Relaxed structures: 6H SiC(10-10) on I4/mmm Ba2SnO4(001)

2 cells of SiC(10-10) on 5 of Ba2SnO4(001), with [1-210] along [1-10]; the film is strained by −2.9% and −4.7% in the plane and +1.5% along its normal. The learned potential PET-MAD placed the film on the substrate, for up to three pairs of terminations. DFT then relaxed up to 6 Å on each side of the interface, with the rest of the substrate held and the rest of the film rigid, and the same atoms of each slab alone.

The interface (30 Ba, 84 C, 60 O, 84 Si and 15 Sn atoms), relaxed in r2SCAN+rVV10:
273
Lattice="4.1438 4.1438 0 -12.4314 8.2876 0 0 0 51.84" pbc="T T F"
O -0.004 0.004 6.6
O -4.148 4.147 6.6
O -0.004 4.147 6.6
O -8.292 8.291 6.6
O -4.148 8.291 6.6
Ba -2.071 2.072 6.698
Ba 2.072 2.072 6.698
Ba -6.215 6.216 6.698
Ba -2.071 6.216 6.698
Ba -6.215 10.36 6.698
O -0.002 2.074 8.642
Sn -4.148 4.145 8.639
O -2.075 4.144 8.642
Sn -0.004 4.145 8.639
O 2.069 4.144 8.642
Sn 4.14 4.145 8.639
O -8.29 6.217 8.642
O -4.146 6.217 8.642
O -0.002 6.217 8.642
O -10.362 8.288 8.642
Sn -8.291 8.289 8.639
O -6.219 8.288 8.642
Sn -4.148 8.289 8.639
O -2.075 8.288 8.642
O -8.29 10.361 8.642
Ba -2.076 2.071 10.584
Ba 2.067 2.071 10.584
Ba -6.22 6.215 10.584
Ba -2.076 6.215 10.584
Ba -6.22 10.359 10.584
O -0.001 0.005 10.708
O -4.145 4.149 10.708
O -0.001 4.149 10.708
O -8.288 8.293 10.708
O -4.145 8.293 10.708
O -2.072 2.072 13.205
O 2.072 2.072 13.205
O -6.216 6.216 13.205
O -2.072 6.216 13.205
O -6.216 10.36 13.205
Ba 0 0 13.329
Ba -4.144 4.144 13.329
Ba 0 4.144 13.329
Ba -8.288 8.288 13.329
Ba -4.144 8.288 13.329
Sn -2.072 2.072 15.276
O 0 2.072 15.276
Sn 2.072 2.072 15.276
O -6.216 4.144 15.276
O -2.072 4.144 15.276
O 2.072 4.144 15.276
O -8.288 6.216 15.276
Sn -6.216 6.216 15.276
O -4.144 6.216 15.276
Sn -2.072 6.216 15.276
O 0 6.216 15.276
O -10.36 8.288 15.276
O -6.216 8.288 15.276
O -8.288 10.36 15.276
Sn -6.216 10.36 15.276
Ba 0 0 17.222
Ba -4.144 4.144 17.222
Ba 0 4.144 17.222
Ba -8.288 8.288 17.222
Ba -4.144 8.288 17.222
O -2.072 2.072 17.346
O 2.072 2.072 17.346
O -6.216 6.216 17.346
O -2.072 6.216 17.346
O -6.216 10.36 17.346
O -0.01 4.152 19.814
O -4.157 8.297 19.801
O -8.229 12.369 19.846
O -4.072 4.071 19.887
O -8.417 8.417 19.922
Ba -2.11 2.107 19.952
Ba -6.228 6.227 20.011
Ba -2.086 6.228 20.001
Ba -10.335 10.334 19.988
Ba -6.228 10.37 20.008
O -0.04 2.06 21.85
Sn 0.025 4.116 21.845
O -8.339 6.229 21.814
O -4.128 6.237 21.835
O -6.231 8.337 21.817
O -2.095 8.269 21.833
Sn -0.026 0.023 21.885
Sn -4.199 4.197 21.936
O 2.081 4.179 21.851
Sn -4.166 8.308 21.872
O -2.023 4.163 22.024
O -0.021 6.164 22.023
Sn -8.258 8.256 21.969
O -10.437 8.32 22.16
O -8.32 10.435 22.161
Ba -2.268 2.266 23.796
O 0.4 3.739 23.944
O -4.244 4.24 23.937
O -4.171 8.316 23.889
Ba -2.287 6.428 24.037
O -8.206 8.202 23.965
Ba -10.077 10.075 24.067
Ba -6.011 10.154 24.134
O -0.341 0.339 24.307
Ba -6.19 6.187 24.463
Si 0.297 3.842 25.543
Si -0.657 0.653 25.898
C -0.431 2.451 26.522
C 1.688 4.569 26.521
Si -1.816 3.933 26.627
Si 0.205 5.956 26.627
C -6.606 4.51 27.153
C -4.515 6.602 27.153
C -6.24 10.38 27.213
C -3.382 3.377 27.434
C -8.279 8.275 27.365
Si -7.538 11.677 27.399
Si -4.744 4.74 27.597
C -1.268 5.407 27.621
Si -2.66 6.798 27.691
Si -9.479 9.474 27.717
Si -8.854 6.708 28.051
Si -6.713 8.85 28.051
C -7.442 5.343 28.193
C -5.348 7.438 28.193
Si 0.042 2.06 28.315
Si 2.078 4.097 28.315
C -11.093 9.015 28.357
C -9.02 11.088 28.357
C -1.45 1.445 29.221
Si -2.771 2.766 29.277
C 0.611 3.527 29.259
Si -0.709 4.848 29.332
Si -6.143 6.139 29.349
C -4.863 4.858 29.436
Si -4.074 8.213 29.384
C -2.804 6.943 29.491
C -9.291 7.202 30.009
C -7.207 9.285 30.01
Si -10.606 8.519 30.114
Si -8.524 10.6 30.114
C -2.11 4.158 30.272
Si -3.402 5.46 30.298
C -0.019 6.249 30.272
Si -1.321 7.541 30.298
Si -0.994 0.988 31.042
Si -7.885 7.879 30.993
C -10.026 10.021 31.042
Si -5.818 9.956 31.01
C -7.963 12.1 31.039
Si 1.088 3.051 31.054
C -6.593 6.589 31.081
C -4.529 8.669 31.102
C -0.371 2.438 32.017
Si -1.671 3.739 32.033
C 1.701 4.509 32.017
Si -7.197 5.121 32.002
Si 0.4 5.81 32.033
C -3.825 5.892 32.015
Si -5.125 7.193 32.002
C -1.753 7.964 32.015
C -8.31 8.303 32.822
Si -9.614 9.607 32.84
C -6.239 10.375 32.822
Si -7.542 11.679 32.84
Si -4.433 4.429 32.95
Si -2.361 6.501 32.95
C -3.13 3.125 32.968
C -1.058 5.197 32.968
Si 0.054 2.013 33.787
Si 2.126 4.085 33.787
C -7.622 5.546 33.773
Si -8.924 6.846 33.757
C -5.551 7.618 33.773
Si -6.852 8.917 33.757
C -11.078 8.999 33.775
C -9.006 11.071 33.775
C -1.407 1.402 34.72
Si -2.707 2.703 34.736
C 0.665 3.473 34.72
Si -0.635 4.775 34.736
C -4.861 4.856 34.718
Si -6.161 6.157 34.706
C -2.789 6.928 34.718
Si -4.089 8.229 34.706
C -9.347 7.267 35.525
Si -10.65 8.571 35.543
C -7.275 9.339 35.525
Si -8.578 10.643 35.543
C -2.094 4.161 35.671
Si -3.397 5.465 35.653
C -0.022 6.233 35.671
Si -1.325 7.537 35.653
Si -0.982 0.977 36.491
Si 1.09 3.049 36.491
C -6.587 6.582 36.476
Si -7.888 7.881 36.461
C -4.515 8.654 36.476
C -10.042 10.035 36.478
Si -5.816 9.953 36.461
C -7.97 12.107 36.478
C -0.371 2.438 37.424
Si -1.671 3.739 37.44
C 1.701 4.509 37.424
Si -7.197 5.121 37.409
Si 0.4 5.81 37.44
C -3.825 5.892 37.422
Si -5.125 7.193 37.409
C -1.753 7.964 37.422
C -8.31 8.303 38.229
Si -9.614 9.607 38.246
C -6.239 10.375 38.229
Si -7.542 11.679 38.246
C -3.13 3.125 38.375
Si -4.433 4.429 38.356
C -1.058 5.197 38.375
Si -2.361 6.501 38.356
Si 0.054 2.013 39.194
Si 2.126 4.085 39.194
C -7.622 5.546 39.18
Si -8.924 6.846 39.164
C -5.551 7.618 39.18
Si -6.852 8.917 39.164
C -11.078 8.999 39.181
C -9.006 11.071 39.181
C -1.417 1.411 40.108
C 0.655 3.483 40.108
Si -6.152 6.148 40.115
Si -4.08 8.22 40.115
Si -2.713 2.71 40.193
C -4.847 4.843 40.158
Si -0.641 4.782 40.193
C -2.776 6.915 40.158
C -9.362 7.286 40.944
Si -10.666 8.587 40.907
C -7.29 9.357 40.944
Si -8.594 10.659 40.907
Si -3.347 5.415 41.097
Si -1.275 7.487 41.097
C -2.04 4.109 41.168
C 0.032 6.181 41.168
Si -0.974 0.969 41.838
Si 1.098 3.041 41.838
C -10.045 10.039 41.761
C -7.973 12.11 41.761
C -6.634 6.631 41.914
Si -7.94 7.936 41.859
C -4.562 8.703 41.914
Si -5.868 10.008 41.859
Si -7.217 5.143 42.791
C -3.855 5.922 42.847
Si -5.145 7.215 42.791
C -1.783 7.994 42.847
C -0.193 2.261 42.973
C 1.878 4.333 42.973
Si -1.588 3.658 43.149
Si 0.484 5.73 43.149
Si -9.958 9.953 43.611
Si -7.886 12.025 43.611
C -3.161 3.159 43.817
Si -4.417 4.412 43.757
C -1.089 5.231 43.817
Si -2.345 6.484 43.757
C -8.535 8.529 43.84
C -6.463 10.601 43.84
C 0.678 1.389 43.877
C 2.75 3.461 43.877
Si -8.949 6.87 44.4
Si -6.877 8.942 44.4
C -7.681 5.607 44.644
C -5.609 7.679 44.644
Si -5.914 5.911 45.214
Si -3.842 7.983 45.214

The strained slab of 6H SiC(10-10) alone (84 C and 84 Si atoms), relaxed in r2SCAN+rVV10:
168
Lattice="4.1438 4.1438 0 -12.4314 8.2876 0 0 0 33.6" pbc="T T F"
Si -0.775 0.766 7.138
Si 1.297 2.838 7.138
C -0.455 2.518 7.739
C 1.617 4.59 7.739
Si -1.787 3.851 7.816
Si 0.285 5.923 7.816
C -6.601 4.521 8.481
C -4.529 6.593 8.481
C -8.356 8.346 8.575
Si -9.61 9.601 8.65
C -6.284 10.418 8.575
Si -7.539 11.673 8.65
C -3.369 3.36 8.672
C -1.297 5.432 8.672
Si -4.739 4.731 8.817
Si -2.668 6.803 8.817
Si -8.868 6.787 9.275
Si -6.797 8.859 9.275
C -7.445 5.364 9.412
C -5.373 7.436 9.413
C -11.128 9.046 9.542
C -9.056 11.118 9.542
Si -0.002 2.065 9.571
Si 2.07 4.137 9.571
C -1.489 1.479 10.468
Si -2.806 2.797 10.503
C 0.583 3.551 10.468
Si -0.734 4.869 10.503
Si -6.161 6.152 10.579
Si -4.089 8.224 10.579
C -4.88 4.871 10.655
C -2.808 6.943 10.655
C -9.306 7.224 11.225
C -7.234 9.296 11.225
Si -10.622 8.54 11.29
Si -8.55 10.612 11.29
C -2.125 4.188 11.468
Si -3.418 5.481 11.499
C -0.053 6.26 11.468
Si -1.346 7.553 11.499
Si -7.911 7.901 12.21
C -10.048 10.038 12.234
Si -5.839 9.973 12.21
C -7.976 12.11 12.234
Si -1.003 0.994 12.265
Si 1.069 3.066 12.265
C -6.617 6.608 12.294
C -4.545 8.68 12.294
C -0.391 2.453 13.22
Si -1.691 3.754 13.235
C 1.681 4.525 13.22
Si -7.217 5.137 13.205
Si 0.381 5.826 13.235
C -3.845 5.908 13.218
Si -5.145 7.209 13.205
C -1.773 7.98 13.218
C -8.33 8.319 14.024
Si -9.634 9.623 14.042
C -6.258 10.391 14.024
Si -7.562 11.694 14.042
C -3.15 3.141 14.171
Si -4.453 4.445 14.152
C -1.078 5.213 14.171
Si -2.381 6.517 14.152
Si 0.034 2.029 14.99
Si 2.106 4.101 14.99
C -7.642 5.562 14.976
Si -8.944 6.861 14.96
C -5.57 7.634 14.976
Si -6.872 8.933 14.96
C -11.098 9.014 14.977
C -9.026 11.086 14.977
C -1.427 1.417 15.923
Si -2.727 2.719 15.939
C 0.645 3.489 15.923
Si -0.655 4.79 15.939
C -4.881 4.872 15.921
Si -6.181 6.173 15.908
C -2.809 6.944 15.921
Si -4.109 8.245 15.908
C -9.366 7.283 16.728
Si -10.67 8.587 16.746
C -7.294 9.355 16.728
Si -8.598 10.659 16.746
C -2.114 4.177 16.874
Si -3.417 5.481 16.855
C -0.042 6.249 16.874
Si -1.345 7.553 16.855
Si -1.002 0.993 17.693
Si 1.07 3.065 17.693
C -6.606 6.598 17.679
Si -7.908 7.897 17.663
C -4.534 8.669 17.679
Si -5.836 9.969 17.663
C -10.062 10.05 17.68
C -7.99 12.122 17.68
C -0.391 2.453 18.626
Si -1.691 3.754 18.642
C 1.681 4.525 18.626
Si -7.217 5.137 18.612
Si 0.381 5.826 18.642
C -3.845 5.908 18.624
Si -5.145 7.209 18.612
C -1.773 7.98 18.624
C -8.33 8.319 19.431
Si -9.634 9.623 19.449
C -6.258 10.391 19.431
Si -7.562 11.694 19.449
C -3.15 3.141 19.577
Si -4.453 4.445 19.559
C -1.078 5.213 19.577
Si -2.381 6.517 19.559
Si 0.034 2.029 20.396
Si 2.106 4.101 20.396
C -7.642 5.562 20.382
Si -8.944 6.861 20.366
C -5.57 7.634 20.382
Si -6.872 8.933 20.366
C -11.098 9.014 20.384
C -9.026 11.086 20.384
C -1.436 1.427 21.311
C 0.636 3.499 21.311
Si -6.172 6.164 21.317
Si -4.1 8.236 21.317
Si -2.733 2.726 21.395
Si -0.661 4.798 21.395
C -4.867 4.859 21.36
C -2.795 6.931 21.36
C -9.382 7.301 22.146
Si -10.685 8.602 22.109
C -7.31 9.373 22.146
Si -8.614 10.674 22.109
Si -3.366 5.431 22.299
Si -1.294 7.503 22.299
C -2.059 4.124 22.371
C 0.012 6.196 22.371
Si -0.994 0.985 23.04
Si 1.078 3.057 23.04
C -10.065 10.054 22.964
C -7.993 12.126 22.964
C -6.654 6.647 23.117
Si -7.96 7.952 23.061
C -4.582 8.719 23.117
Si -5.888 10.024 23.061
Si -7.236 5.159 23.993
C -3.875 5.938 24.049
Si -5.165 7.231 23.993
C -1.803 8.01 24.049
C -0.213 2.277 24.175
C 1.859 4.349 24.175
Si -1.608 3.674 24.352
Si 0.464 5.746 24.352
Si -9.978 9.969 24.814
Si -7.906 12.041 24.814
C -3.181 3.175 25.019
Si -4.437 4.428 24.959
C -1.109 5.247 25.019
Si -2.365 6.5 24.959
C -8.554 8.544 25.042
C -6.482 10.616 25.042
C 0.658 1.404 25.08
C 2.73 3.476 25.08
Si -8.969 6.886 25.603
Si -6.897 8.958 25.603
C -7.7 5.622 25.847
C -5.629 7.694 25.847
Si -5.934 5.927 26.416
Si -3.862 7.999 26.416

The interface (30 Ba, 84 C, 60 O, 84 Si and 15 Sn atoms), relaxed in r2SCAN+rVV10:
273
Lattice="4.1438 4.1438 0 -12.4314 8.2876 0 0 0 51.2" pbc="T T F"
O -0.004 0.004 6.538
O -4.148 4.147 6.538
O -0.004 4.147 6.538
O -8.292 8.291 6.538
O -4.148 8.291 6.538
Ba -2.071 2.072 6.635
Ba 2.072 2.072 6.635
Ba -6.215 6.216 6.635
Ba -2.071 6.216 6.635
Ba -6.215 10.36 6.635
O -0.002 2.074 8.58
Sn -4.148 4.145 8.577
O -2.075 4.144 8.579
Sn -0.004 4.145 8.577
O 2.069 4.144 8.579
Sn 4.14 4.145 8.577
O -8.29 6.217 8.58
O -4.146 6.217 8.58
O -0.002 6.217 8.58
O -10.362 8.288 8.579
Sn -8.291 8.289 8.577
O -6.219 8.288 8.579
Sn -4.148 8.289 8.577
O -2.075 8.288 8.579
O -8.29 10.361 8.58
Ba -2.076 2.071 10.522
Ba 2.067 2.071 10.522
Ba -6.22 6.215 10.522
Ba -2.076 6.215 10.522
Ba -6.22 10.359 10.522
O -0.001 0.005 10.646
O -4.145 4.149 10.646
O -0.001 4.149 10.646
O -8.288 8.293 10.646
O -4.145 8.293 10.646
O -2.072 2.072 13.143
O 2.072 2.072 13.143
O -6.216 6.216 13.143
O -2.072 6.216 13.143
O -6.216 10.36 13.143
Ba 0 0 13.267
Ba -4.144 4.144 13.267
Ba 0 4.144 13.267
Ba -8.288 8.288 13.267
Ba -4.144 8.288 13.267
Sn -2.072 2.072 15.213
O 0 2.072 15.213
Sn 2.072 2.072 15.213
O -6.216 4.144 15.213
O -2.072 4.144 15.213
O 2.072 4.144 15.213
O -8.288 6.216 15.213
Sn -6.216 6.216 15.213
O -4.144 6.216 15.213
Sn -2.072 6.216 15.213
O 0 6.216 15.213
O -10.36 8.288 15.213
O -6.216 8.288 15.213
O -8.288 10.36 15.213
Sn -6.216 10.36 15.213
Ba 0 0 17.16
Ba -4.144 4.144 17.16
Ba 0 4.144 17.16
Ba -8.288 8.288 17.16
Ba -4.144 8.288 17.16
O -2.072 2.072 17.284
O 2.072 2.072 17.284
O -6.216 6.216 17.284
O -2.072 6.216 17.284
O -6.216 10.36 17.284
O 4.084 4.177 19.68
O -4.07 8.182 19.72
O 0.133 4.016 19.846
O -8.306 8.302 19.817
Ba 2.031 2.095 19.908
O -4.265 4.269 19.887
Ba -6.168 6.163 19.938
Ba -6.22 10.334 19.944
Ba -2.108 2.1 19.965
Ba -2.059 6.186 19.968
O -2.065 4.134 21.692
Sn 4.115 4.15 21.674
O -0.024 6.199 21.678
Sn -4.12 8.261 21.73
O -8.291 6.143 21.794
Sn -8.305 8.27 21.848
O -6.15 8.251 21.846
Sn -0.019 4.161 21.926
O -10.447 8.276 21.873
O -8.335 10.418 21.858
O 0.013 2 22.012
Sn -4.112 4.098 21.977
O 2.136 4.152 22.062
O -4.13 6.27 22.132
O -2.126 8.316 22.105
O -8.29 8.259 23.781
Ba 2.03 2.039 23.87
O -3.949 3.904 23.935
O -0.082 4.182 23.906
Ba -6.318 6.29 23.927
Ba -6.308 10.346 24.083
Ba -2.033 6.137 24.18
Ba -1.967 2.051 24.3
O -4.179 9.079 24.909
O 0.24 0.291 25.15
Si -11.305 8.476 26.541
Si -3.862 8.89 26.523
C -10.139 7.113 26.612
C -8.014 9.194 26.641
C -4.097 6.191 26.679
C -3.003 7.267 26.715
Si -9.529 10.035 26.857
Si -5.695 6.947 27.036
C -0.144 3.252 27.423
C 1.912 5.344 27.41
C -7.313 6.261 27.421
Si -8.623 7.646 27.392
C -5.322 8.579 27.62
Si -6.625 9.86 27.56
Si -3.426 2.39 27.749
Si -1.332 4.45 27.721
Si -0.749 1.782 28.279
Si 1.326 3.864 28.276
C -11.897 8.781 28.324
C -2.924 3.976 28.387
Si -4.172 5.326 28.371
C -0.859 6.036 28.404
Si -2.201 7.292 28.375
C -9.806 10.88 28.428
C -5.651 4.628 29.245
Si -6.954 5.926 29.311
C -9.063 8.072 29.278
Si -10.408 9.349 29.312
Si -8.325 11.475 29.317
C -3.575 6.704 29.423
Si -4.864 8.029 29.379
C -7.034 10.192 29.362
C -1.152 2.203 30.116
C 0.92 4.277 30.116
Si -2.442 3.494 30.206
Si -0.371 5.565 30.211
Si -7.641 8.709 30.247
Si -9.702 6.648 30.252
C -6.338 7.389 30.259
C -4.251 9.484 30.285
Si 0.308 2.817 31.054
C -3.933 2.915 31.084
Si -5.235 4.22 31.071
Si 2.378 4.891 31.062
C -1.855 4.977 31.094
Si -3.154 6.283 31.134
C -10.822 9.803 31.076
C -8.754 11.892 31.089
C -4.608 5.667 32.033
C -10.134 7.05 32.032
Si -5.908 6.968 32.05
C -2.536 7.739 32.033
Si -11.434 8.351 32.019
Si -3.836 9.04 32.05
C -8.062 9.122 32.032
Si -9.362 10.423 32.019
C -0.116 3.245 32.839
C 1.956 5.317 32.839
Si -3.491 2.477 32.856
Si -1.419 4.549 32.856
C -7.367 6.354 32.984
Si -8.67 7.659 32.966
C -5.295 8.426 32.984
Si -6.598 9.731 32.966
Si -0.729 1.787 33.774
C -2.883 3.941 33.791
Si 1.343 3.859 33.774
Si -4.183 5.242 33.804
C -0.811 6.013 33.791
Si -2.111 7.314 33.804
C -11.859 8.775 33.79
C -9.787 10.847 33.79
C -5.644 4.631 34.737
C -3.572 6.703 34.737
C -9.098 8.086 34.735
Si -10.398 9.387 34.722
C -7.026 10.158 34.735
Si -8.326 11.459 34.722
Si -6.944 5.932 34.753
Si -4.872 8.004 34.753
C -1.152 2.209 35.542
C 0.92 4.281 35.542
Si -2.455 3.513 35.56
Si -0.383 5.585 35.56
Si -9.706 6.623 35.669
C -6.331 7.39 35.688
Si -7.634 8.695 35.669
C -4.259 9.462 35.688
Si 0.307 2.823 36.477
C -3.919 2.905 36.495
Si -5.219 4.206 36.507
Si 2.379 4.895 36.477
C -1.847 4.977 36.495
Si -3.147 6.278 36.507
C -10.823 9.811 36.493
C -8.751 11.883 36.493
C -4.608 5.667 37.44
C -10.134 7.05 37.438
C -2.536 7.739 37.44
Si -11.434 8.351 37.426
C -8.062 9.122 37.438
Si -9.362 10.423 37.426
Si -5.908 6.968 37.456
Si -3.836 9.04 37.456
C -0.116 3.245 38.245
C 1.956 5.317 38.245
Si -3.491 2.477 38.263
Si -1.419 4.549 38.263
C -7.367 6.354 38.391
Si -8.67 7.659 38.373
C -5.295 8.426 38.391
Si -6.598 9.731 38.373
Si -0.729 1.787 39.18
C -2.883 3.941 39.198
Si 1.343 3.859 39.18
Si -4.183 5.242 39.211
C -0.811 6.013 39.198
Si -2.111 7.314 39.211
C -11.859 8.775 39.196
C -9.787 10.847 39.196
C -5.64 4.627 40.14
C -3.568 6.699 40.14
C -9.104 8.093 40.141
Si -10.403 9.392 40.134
C -7.032 10.165 40.141
Si -8.331 11.464 40.134
Si -6.94 5.929 40.17
Si -4.869 8.001 40.17
C -1.158 2.217 40.946
C 0.914 4.289 40.946
Si -2.468 3.527 40.978
Si -0.396 5.598 40.978
Si -9.687 6.605 41.047
Si -7.616 8.677 41.047
C -6.326 7.386 41.089
C -4.254 9.458 41.089
Si 0.306 2.825 41.857
C -3.915 2.903 41.901
Si -5.214 4.202 41.921
Si 2.378 4.897 41.857
C -1.843 4.975 41.901
Si -3.142 6.274 41.921
C -10.827 9.815 41.9
C -8.755 11.887 41.9
C -4.62 5.681 42.824
C -10.166 7.082 42.845
C -2.548 7.753 42.824
C -8.094 9.154 42.845
Si -5.905 6.968 42.937
Si -11.46 8.376 42.882
Si -3.833 9.04 42.937
Si -9.388 10.448 42.882
Si -8.582 7.57 43.543
Si -6.51 9.642 43.543
C -0.145 3.276 43.677
C 1.927 5.348 43.677
C -7.383 6.375 43.741
C -5.311 8.447 43.741
Si -3.541 2.528 43.763
Si -1.469 4.6 43.763
Si -0.607 1.666 44.351
Si 1.465 3.738 44.351
C -2.947 4.007 44.538
C -0.875 6.079 44.538
Si -4.21 5.257 44.634
Si -2.138 7.329 44.634
C -11.816 8.742 44.645
C -9.744 10.814 44.645

The strained slab of 6H SiC(10-10) alone (84 C and 84 Si atoms), relaxed in r2SCAN+rVV10:
168
Lattice="4.1438 4.1438 0 -12.4314 8.2876 0 0 0 32" pbc="T T F"
C -10.201 7.06 6.967
C -8.098 9.164 6.967
C -4.149 6.205 7.091
C -3.099 7.255 7.091
Si -11.163 8.51 7.11
Si -9.547 10.125 7.11
Si -5.771 6.934 7.249
Si -3.828 8.877 7.249
Si -8.688 7.65 7.732
C -0.134 3.239 7.83
C 1.933 5.316 7.819
C -7.339 6.301 7.851
Si -6.712 9.818 7.885
Si -1.33 4.436 8.037
C -5.428 8.534 7.962
Si -3.408 2.369 8.053
Si -0.755 1.783 8.663
Si 1.322 3.86 8.663
C -2.921 3.958 8.725
Si -4.168 5.296 8.732
C -0.853 6.026 8.725
Si -2.19 7.274 8.732
C -11.909 8.771 8.771
C -9.809 10.871 8.771
C -5.657 4.619 9.603
C -9.085 8.047 9.632
Si -6.954 5.916 9.708
Si -4.881 7.987 9.744
Si -10.393 9.355 9.683
C -7.055 10.161 9.709
Si -8.344 11.45 9.697
C -3.579 6.684 9.775
C -1.158 2.19 10.497
Si -2.448 3.482 10.548
C 0.915 4.263 10.497
Si -0.377 5.553 10.548
Si -9.724 6.624 10.608
C -6.351 7.375 10.637
Si -7.662 8.687 10.608
C -4.269 9.457 10.637
Si 0.298 2.807 11.424
C -3.938 2.899 11.439
Si -5.237 4.198 11.437
Si 2.367 4.882 11.43
C -1.859 4.964 11.448
C -10.828 9.791 11.445
Si -3.157 6.262 11.497
C -8.767 11.873 11.46
C -4.618 5.651 12.397
C -10.144 7.034 12.395
Si -5.918 6.952 12.413
C -2.546 7.723 12.397
Si -11.444 8.335 12.382
Si -3.846 9.024 12.413
C -8.072 9.106 12.395
Si -9.372 10.407 12.382
Si -3.501 2.461 13.22
C -0.126 3.229 13.202
Si -1.429 4.533 13.22
C 1.946 5.301 13.202
C -7.377 6.338 13.348
Si -8.68 7.643 13.329
C -5.305 8.41 13.348
Si -6.608 9.715 13.329
Si -0.739 1.771 14.137
Si 1.333 3.843 14.137
C -2.893 3.925 14.154
Si -4.193 5.226 14.167
C -0.821 5.997 14.154
Si -2.121 7.298 14.167
C -11.869 8.759 14.153
C -9.797 10.831 14.153
C -5.654 4.615 15.1
Si -6.954 5.916 15.116
C -3.582 6.687 15.1
Si -4.882 7.988 15.116
C -9.108 8.07 15.098
Si -10.408 9.371 15.086
C -7.036 10.142 15.098
Si -8.336 11.443 15.086
C -1.161 2.193 15.905
Si -2.465 3.497 15.923
C 0.91 4.265 15.905
Si -0.393 5.569 15.923
Si -9.716 6.607 16.033
Si -7.644 8.679 16.033
C -6.341 7.374 16.051
C -4.269 9.446 16.051
Si 0.297 2.807 16.84
Si 2.369 4.879 16.84
C -3.929 2.889 16.858
Si -5.229 4.19 16.871
C -1.857 4.961 16.858
Si -3.157 6.262 16.871
C -10.833 9.795 16.856
C -8.761 11.867 16.856
C -4.618 5.651 17.803
C -10.144 7.034 17.802
Si -5.918 6.952 17.819
C -2.546 7.723 17.803
Si -11.444 8.335 17.789
Si -3.846 9.024 17.819
C -8.072 9.106 17.802
Si -9.372 10.407 17.789
Si -3.501 2.461 18.626
C -0.126 3.229 18.608
Si -1.429 4.533 18.626
C 1.946 5.301 18.608
Si -8.68 7.643 18.736
Si -6.608 9.715 18.736
C -7.377 6.338 18.754
C -5.305 8.41 18.754
Si -0.739 1.771 19.544
Si 1.333 3.843 19.544
C -2.893 3.925 19.561
Si -4.193 5.226 19.574
C -0.821 5.997 19.561
Si -2.121 7.298 19.574
C -11.869 8.759 19.56
C -9.797 10.831 19.56
C -5.65 4.611 20.503
Si -6.95 5.913 20.533
C -3.578 6.683 20.503
Si -4.878 7.985 20.533
C -9.114 8.077 20.505
Si -10.413 9.376 20.497
C -7.042 10.149 20.505
Si -8.341 11.448 20.497
C -1.168 2.201 21.309
Si -2.477 3.511 21.341
C 0.904 4.273 21.309
Si -0.406 5.582 21.341
Si -9.697 6.589 21.41
Si -7.625 8.661 21.41
C -6.335 7.37 21.453
C -4.264 9.442 21.453
Si 0.297 2.809 22.221
Si 2.369 4.881 22.221
C -3.925 2.887 22.264
Si -5.224 4.186 22.285
C -1.853 4.959 22.264
Si -3.152 6.258 22.285
C -10.837 9.799 22.263
C -8.765 11.871 22.263
C -4.63 5.665 23.188
C -10.176 7.066 23.208
C -2.558 7.737 23.188
Si -11.47 8.36 23.245
C -8.104 9.138 23.208
Si -9.398 10.432 23.245
Si -5.915 6.952 23.3
Si -3.843 9.024 23.3
Si -8.592 7.554 23.907
Si -6.52 9.626 23.907
C -0.155 3.26 24.041
C 1.917 5.332 24.041
Si -3.55 2.512 24.127
Si -1.478 4.584 24.127
C -7.393 6.359 24.105
C -5.321 8.431 24.105
Si -0.616 1.65 24.714
Si 1.456 3.722 24.714
C -2.956 3.991 24.901
C -0.885 6.063 24.901
Si -4.22 5.241 24.997
Si -2.148 7.313 24.997
C -11.826 8.726 25.008
C -9.754 10.798 25.008
